Relaxed structures: K0.5Na0.5Ta0.5Sb0.5O3/PbTiO3 on KNb0.5Sb0.5O3(001)

Each layer is strained to the substrate's lattice, and an alloy is one ordered cell. In a superlattice, the layers' middles were held while the interfaces relaxed.

A superlattice of the two layers (K5Na6O72Pb13Sb5Ta6Ti13), relaxed in r2SCAN:
120
Lattice="5.629 0 0 0 5.629 0 0.0011 -0.0009 46.9548" pbc="T T T"
O 4.282 1.429 0.011
O 4.285 4.198 0.011
Ta 5.544 0 0.064
Ti 2.676 2.815 0.083
O 0.033 0 2
K 2.795 0 1.971
O 2.82 2.815 1.974
Na 5.467 2.815 2.009
O 4.241 1.424 3.928
Ta 2.798 2.815 3.934
O 4.24 4.207 3.929
Sb 5.625 0 3.958
O 1.392 1.419 3.956
O 1.391 4.209 3.955
K 2.816 0 5.908
O 5.624 0 5.908
O 2.829 2.814 5.913
Na 5.607 2.815 5.919
Ta 0 0 7.869
O 1.393 1.422 7.869
O 4.238 1.423 7.87
Sb 2.815 2.814 7.869
O 1.392 4.205 7.869
O 4.236 4.207 7.869
K 2.815 -0.001 9.836
Na 0.001 2.814 9.837
O 2.815 2.814 9.834
O 0.001 5.628 9.839
Sb 0.001 0 11.804
O 1.392 1.422 11.804
O 4.238 1.421 11.803
Ta 2.815 2.814 11.804
O 1.393 4.207 11.804
O 4.238 4.206 11.804
O 0 0 13.769
K 2.815 0 13.771
Na 0.001 2.814 13.771
O 2.816 2.814 13.773
Ta 0.003 0 15.733
O 1.387 1.426 15.724
O 4.235 1.425 15.748
Sb 2.812 2.816 15.733
O 1.389 4.209 15.719
O 4.237 4.208 15.744
O 0.029 0.001 17.705
Na 0.013 2.811 17.663
O 2.769 2.828 17.689
K 2.815 5.626 17.693
O 4.254 1.45 19.613
O 4.206 4.251 19.642
Sb 0.003 0 19.667
O 1.41 1.419 19.694
Ta 2.823 2.794 19.666
O 1.394 4.221 19.715
O 5.549 0.07 21.617
O 2.879 2.883 21.618
Na 0.01 2.64 21.754
Pb 2.85 5.437 21.796
O 1.413 1.456 23.536
O 1.403 4.282 23.506
O 4.226 1.476 23.621
Ti 2.816 2.639 23.576
O 4.186 4.32 23.601
Ti 0.015 5.484 23.562
O 0.068 0.091 25.516
Pb 0.022 2.533 25.49
O 2.735 2.929 25.525
Pb 2.827 5.353 25.543
O 4.234 1.478 27.408
O 4.206 4.296 27.418
O 1.394 1.485 27.541
Ti 2.828 2.657 27.476
Ti 5.624 5.474 27.477
O 1.416 4.3 27.554
O 5.512 0.081 29.425
Pb 0.019 2.618 29.425
O 2.93 2.891 29.425
Pb 2.808 5.431 29.435
O 1.407 1.408 31.269
O 1.41 4.222 31.269
Ti 0.001 -0.001 31.377
Ti 2.816 2.814 31.377
O 4.221 1.405 31.485
O 4.224 4.22 31.485
O 0.145 -0.001 33.324
Pb 2.83 0 33.324
O 2.672 2.814 33.324
Pb 5.615 2.814 33.324
O 4.221 1.405 35.163
O 4.224 4.22 35.163
Ti 0.001 -0.001 35.271
Ti 2.816 2.814 35.271
O 1.407 1.408 35.379
O 1.41 4.222 35.379
O 5.486 -0.001 37.218
Pb 0.016 2.813 37.218
O 2.959 2.814 37.218
Pb 2.801 5.628 37.218
O 1.483 1.397 39.089
O 1.482 4.228 39.089
Ti 5.494 0 39.156
O 4.297 1.414 39.224
Ti 2.7 2.815 39.161
O 4.296 4.214 39.225
Pb 2.572 0.004 41.113
O 2.891 2.812 41.113
Pb 5.352 2.817 41.112
O 0.157 5.627 41.116
Ti 5.491 0 43.035
O 4.31 1.414 43.042
O 4.31 4.213 43.041
O 1.499 1.381 43.084
Ti 2.659 2.814 43.091
O 1.499 4.246 43.085
O 2.942 2.815 45.009
Pb 5.358 2.815 45.027
O 0.093 5.627 45.013
Pb 2.591 5.627 44.982
O 1.459 1.405 46.936
O 1.462 4.226 46.935
